Relaxed crystal structures

CaCd2Sb2 (P-3m1), relaxed in PBE:
{"group": "P-3m1", "cell": {"a": 4.721, "c": 7.64}, "sites": [["Ca", "1a", 0, 0, 0], ["Cd", "2d", "1/3", "2/3", 0.3695], ["Sb", "2d", "1/3", "2/3", 0.7644]]}

K2AuSb (Cmcm), relaxed in PBE:
{"group": "Cmcm", "cell": {"a": 10.629, "b": 7.893, "c": 6.689}, "sites": [["K", "8g", 0.171, 0.6681, 0.25], ["Au", "4a", 0, 0, 0], ["Sb", "4c", 0, 0.2662, 0.25]]}

HfIrSb (F-43m), relaxed in PBE:
{"group": "F-43m", "cell": {"a": 6.339}, "sites": [["Hf", "4a", 0, 0, 0], ["Ir", "4c", 0.25, 0.25, 0.25], ["Sb", "4b", 0.5, 0.5, 0.5]]}

ZrIrSb (F-43m), relaxed in PBE:
{"group": "F-43m", "cell": {"a": 6.359}, "sites": [["Zr", "4a", 0, 0, 0], ["Ir", "4c", 0.25, 0.25, 0.25], ["Sb", "4b", 0.5, 0.5, 0.5]]}

HfRhSb (F-43m), relaxed in PBE:
{"group": "F-43m", "cell": {"a": 6.303}, "sites": [["Hf", "4a", 0, 0, 0], ["Rh", "4c", 0.25, 0.25, 0.25], ["Sb", "4b", 0.5, 0.5, 0.5]]}

Zr2OsPtSb2 (I-42d), relaxed in PBE:
{"group": "I-42d", "cell": {"a": 6.394, "c": 12.758}, "sites": [["Os", "4a", 0, 0, 0], ["Pt", "4b", 0, 0, 0.5], ["Zr", "8d", 0.2485, 0.25, 0.125], ["Sb", "8d", 0.76, 0.25, 0.125]]}

KMg4Sb3 (P4/mmm), relaxed in PBE:
{"group": "P4/mmm", "cell": {"a": 4.714, "c": 11.2}, "sites": [["K", "1a", 0, 0, 0], ["Sb", "1b", 0, 0, 0.5], ["Sb", "2h", 0.5, 0.5, 0.193], ["Mg", "4i", 0, 0.5, 0.335]]}
